Relaxed structures: Mg2AgInSe4

In Mg2AgInSe4, every Ag atom was replaced by Li, Na or Au. Each began in the structure of Mg2AgInSe4, and the atoms and the lattice relaxed within its symmetry.

Mg2AgInSe4 (Cm), relaxed in SG4 (VASP):
{"group": "Cm", "cell": {"a": 15.342, "b": 4.247, "c": 7.336, "beta": 117.41}, "sites": [["Ag", "2a", 0.0005, 0, 0.9967], ["In", "2a", 0.4767, 0, 0.5196], ["Mg", "2a", 0.2283, 0, 0.5742], ["Mg", "2a", 0.2416, 0.5, 0.0939], ["Se", "2a", 0.1711, 0.5, 0.695], ["Se", "2a", 0.1888, 0, 0.2], ["Se", "2a", 0.416, 0, 0.789], ["Se", "2a", 0.4339, 0.5, 0.2789]]}

Mg2AgInSe4 (Cm), relaxed in WC (SIESTA):
{"group": "Cm", "cell": {"a": 15.43, "b": 4.286, "c": 7.399, "beta": 117.35}, "sites": [["Ag", "2a", 0.0003, 0, 0.9963], ["In", "2a", 0.4771, 0, 0.52], ["Mg", "2a", 0.2272, 0, 0.5728], ["Mg", "2a", 0.2418, 0.5, 0.0939], ["Se", "2a", 0.1714, 0.5, 0.6957], ["Se", "2a", 0.1892, 0, 0.2002], ["Se", "2a", 0.4153, 0, 0.7885], ["Se", "2a", 0.4345, 0.5, 0.2799]]}

Mg2LiInSe4 (Cm), relaxed in PBEsol (our DFT code):
{"group": "Cm", "cell": {"a": 15.377, "b": 4.199, "c": 7.289, "beta": 118.02}, "sites": [["In", "2a", 0.4823, 0, 0.5203], ["Li", "2a", 0.494, 0.5, 0.9982], ["Mg", "2a", 0.2361, 0, 0.577], ["Mg", "2a", 0.2374, 0.5, 0.0976], ["Se", "2a", 0.1758, 0.5, 0.6972], ["Se", "2a", 0.1772, 0, 0.1915], ["Se", "2a", 0.4238, 0, 0.7927], ["Se", "2a", 0.4302, 0.5, 0.2727]]}

Mg2LiInSe4 (Cm), relaxed in SG4 (VASP):
{"group": "Cm", "cell": {"a": 15.349, "b": 4.198, "c": 7.292, "beta": 118.1}, "sites": [["In", "2a", 0.0184, 0.5, 0.4795], ["Li", "2a", 0.0059, 0, 0.0024], ["Mg", "2a", 0.2621, 0, 0.9023], ["Mg", "2a", 0.2645, 0.5, 0.4236], ["Se", "2a", 0.0693, 0, 0.727], ["Se", "2a", 0.0766, 0.5, 0.2068], ["Se", "2a", 0.3222, 0.5, 0.8085], ["Se", "2a", 0.3243, 0, 0.3027]]}

Mg2LiInSe4 (Cm), relaxed in WC (SIESTA):
{"group": "Cm", "cell": {"a": 15.439, "b": 4.234, "c": 7.332, "beta": 118.12}, "sites": [["In", "2a", 0.4821, 0, 0.5209], ["Li", "2a", 0.4938, 0.5, 0.9962], ["Mg", "2a", 0.235, 0, 0.5762], ["Mg", "2a", 0.238, 0.5, 0.0984], ["Se", "2a", 0.1761, 0.5, 0.6979], ["Se", "2a", 0.1772, 0, 0.1906], ["Se", "2a", 0.4236, 0, 0.7944], ["Se", "2a", 0.4311, 0.5, 0.2729]]}

Mg2NaInSe4 (Cm), relaxed in PBEsol (our DFT code):
{"group": "Cm", "cell": {"a": 15.496, "b": 4.26, "c": 7.43, "beta": 115.31}, "sites": [["In", "2a", 0.4751, 0, 0.523], ["Mg", "2a", 0.2246, 0, 0.5673], ["Mg", "2a", 0.2479, 0.5, 0.0943], ["Na", "2a", 0.0047, 0, 0.9971], ["Se", "2a", 0.1661, 0.5, 0.6947], ["Se", "2a", 0.198, 0, 0.2058], ["Se", "2a", 0.4047, 0, 0.7728], ["Se", "2a", 0.4357, 0.5, 0.2925]]}

Mg2NaInSe4 (Cm), relaxed in r2SCAN (our DFT code):
{"group": "Cm", "cell": {"a": 15.671, "b": 4.268, "c": 7.501, "beta": 116.29}, "sites": [["In", "2a", 0.479, 0, 0.5231], ["Mg", "2a", 0.2287, 0, 0.5685], ["Mg", "2a", 0.2441, 0.5, 0.095], ["Na", "2a", 0.0004, 0, 0.0033], ["Se", "2a", 0.1695, 0.5, 0.6946], ["Se", "2a", 0.1943, 0, 0.2038], ["Se", "2a", 0.4087, 0, 0.7676], ["Se", "2a", 0.4321, 0.5, 0.2914]]}

Mg2NaInSe4 (Cm), relaxed in SG4 (VASP):
{"group": "Cm", "cell": {"a": 15.197, "b": 4.266, "c": 7.28, "beta": 113.15}, "sites": [["In", "2a", 0.4648, 0, 0.5169], ["Mg", "2a", 0.2195, 0, 0.5717], ["Mg", "2a", 0.2539, 0.5, 0.091], ["Na", "2a", 0.0143, 0, 0.9817], ["Se", "2a", 0.1582, 0.5, 0.6951], ["Se", "2a", 0.2066, 0, 0.214], ["Se", "2a", 0.3987, 0, 0.786], ["Se", "2a", 0.4409, 0.5, 0.2907]]}

Mg2NaInSe4 (Cm), relaxed in WC (SIESTA):
{"group": "Cm", "cell": {"a": 15.452, "b": 4.295, "c": 7.431, "beta": 114.74}, "sites": [["In", "2a", 0.4714, 0, 0.5217], ["Mg", "2a", 0.2217, 0, 0.5674], ["Mg", "2a", 0.2506, 0.5, 0.0941], ["Na", "2a", 0.0074, 0, 0.9904], ["Se", "2a", 0.1638, 0.5, 0.6955], ["Se", "2a", 0.2002, 0, 0.2073], ["Se", "2a", 0.4028, 0, 0.7792], ["Se", "2a", 0.439, 0.5, 0.2918]]}

Mg2AuInSe4 (Cm), unstable to distortion according to a learned potential, relaxed in PBEsol (our DFT code):
{"group": "Cm", "cell": {"a": 15.296, "b": 4.256, "c": 7.351, "beta": 117.9}, "sites": [["Au", "2a", 0.4947, 0.5, 0.031], ["In", "2a", 0.0262, 0.5, 0.4832], ["Mg", "2a", 0.2572, 0, 0.899], ["Mg", "2a", 0.2762, 0.5, 0.4198], ["Se", "2a", 0.0635, 0, 0.7225], ["Se", "2a", 0.0846, 0.5, 0.2072], ["Se", "2a", 0.311, 0.5, 0.7923], ["Se", "2a", 0.3299, 0, 0.2977]]}

Mg2AuInSe4 (Cm), unstable to distortion according to a learned potential, relaxed in r2SCAN (our DFT code):
{"group": "Cm", "cell": {"a": 15.499, "b": 4.248, "c": 7.424, "beta": 118.07}, "sites": [["Au", "2a", 0.4896, 0.5, 0.0403], ["In", "2a", 0.025, 0.5, 0.48], ["Mg", "2a", 0.2584, 0, 0.8982], ["Mg", "2a", 0.276, 0.5, 0.4182], ["Se", "2a", 0.0668, 0, 0.7178], ["Se", "2a", 0.0866, 0.5, 0.2136], ["Se", "2a", 0.3105, 0.5, 0.7887], ["Se", "2a", 0.3302, 0, 0.296]]}

Mg2AuInSe4 (Cm), unstable to distortion according to a learned potential, relaxed in SG4 (VASP):
{"group": "Cm", "cell": {"a": 15.213, "b": 4.251, "c": 7.358, "beta": 118.08}, "sites": [["Au", "2a", 0.007, 0, 0.9622], ["In", "2a", 0.4719, 0, 0.5183], ["Mg", "2a", 0.2205, 0, 0.5776], ["Mg", "2a", 0.2445, 0.5, 0.102], ["Se", "2a", 0.1698, 0.5, 0.704], ["Se", "2a", 0.1906, 0, 0.2088], ["Se", "2a", 0.4136, 0, 0.794], ["Se", "2a", 0.4389, 0.5, 0.2803]]}

Mg2AuInSe4 (Cm), unstable to distortion according to a learned potential, relaxed in WC (SIESTA):
{"group": "Cm", "cell": {"a": 15.266, "b": 4.289, "c": 7.413, "beta": 117.62}, "sites": [["Au", "2a", 0.0079, 0, 0.9676], ["In", "2a", 0.4715, 0, 0.5186], ["Mg", "2a", 0.2184, 0, 0.5746], ["Mg", "2a", 0.2452, 0.5, 0.0998], ["Se", "2a", 0.1691, 0.5, 0.7032], ["Se", "2a", 0.193, 0, 0.2096], ["Se", "2a", 0.4115, 0, 0.7927], ["Se", "2a", 0.4403, 0.5, 0.2812]]}

Mg2NaInSe4 (Cm), held on the lattice of Mg2AgInSe4, relaxed in HSE06 (our DFT code):
{"group": "Cm", "cell": {"a": 15.553, "b": 4.263, "c": 7.417, "beta": 117.38}, "sites": [["In", "2a", 0.4775, 0, 0.524], ["Mg", "2a", 0.2271, 0, 0.5672], ["Mg", "2a", 0.244, 0.5, 0.0929], ["Na", "2a", 0.0007, 0, 0.0056], ["Se", "2a", 0.1695, 0.5, 0.692], ["Se", "2a", 0.1956, 0, 0.2016], ["Se", "2a", 0.4093, 0, 0.7716], ["Se", "2a", 0.433, 0.5, 0.2923]]}

Mg2NaInSe4 (Cm), held on the lattice of Mg2AgInSe4, relaxed in PBEsol (our DFT code):
{"group": "Cm", "cell": {"a": 15.399, "b": 4.25, "c": 7.345, "beta": 117.49}, "sites": [["In", "2a", 0.0303, 0.5, 0.4787], ["Mg", "2a", 0.2524, 0, 0.91], ["Mg", "2a", 0.2786, 0.5, 0.4331], ["Na", "2a", 0.4928, 0.5, 0.9988], ["Se", "2a", 0.0624, 0, 0.7098], ["Se", "2a", 0.0943, 0.5, 0.22], ["Se", "2a", 0.2971, 0.5, 0.7922], ["Se", "2a", 0.3353, 0, 0.3101]]}

Mg2NaInSe4 (Cm), held on the lattice of Mg2AgInSe4, relaxed in r2SCAN (our DFT code):
{"group": "Cm", "cell": {"a": 15.528, "b": 4.257, "c": 7.389, "beta": 117.26}, "sites": [["In", "2a", 0.4769, 0, 0.524], ["Mg", "2a", 0.2268, 0, 0.5676], ["Mg", "2a", 0.2443, 0.5, 0.0923], ["Na", "2a", 0.0017, 0, 0.0053], ["Se", "2a", 0.1692, 0.5, 0.6917], ["Se", "2a", 0.1961, 0, 0.2019], ["Se", "2a", 0.4089, 0, 0.7739], ["Se", "2a", 0.433, 0.5, 0.2905]]}

Mg2NaInSe4 (Cm), held on the lattice of Mg2AgInSe4, relaxed in SG4 (VASP):
{"group": "Cm", "cell": {"a": 15.34, "b": 4.249, "c": 7.334, "beta": 117.42}, "sites": [["In", "2a", 0.4535, 0, 0.5051], ["Mg", "2a", 0.2178, 0, 0.5767], ["Mg", "2a", 0.2508, 0.5, 0.0844], ["Na", "2a", 0.0178, 0, 0.9937], ["Se", "2a", 0.1555, 0.5, 0.6874], ["Se", "2a", 0.2157, 0, 0.2266], ["Se", "2a", 0.4042, 0, 0.7893], ["Se", "2a", 0.4415, 0.5, 0.2842]]}

Mg2NaInSe4 (Cm), held on the lattice of Mg2AgInSe4, relaxed in WC (SIESTA):
{"group": "Cm", "cell": {"a": 15.432, "b": 4.287, "c": 7.399, "beta": 117.36}, "sites": [["In", "2a", 0.033, 0.5, 0.4802], ["Mg", "2a", 0.2509, 0, 0.9098], ["Mg", "2a", 0.2807, 0.5, 0.4334], ["Na", "2a", 0.4916, 0.5, 0.003], ["Se", "2a", 0.06, 0, 0.71], ["Se", "2a", 0.095, 0.5, 0.2164], ["Se", "2a", 0.2956, 0.5, 0.7904], ["Se", "2a", 0.3366, 0, 0.3094]]}
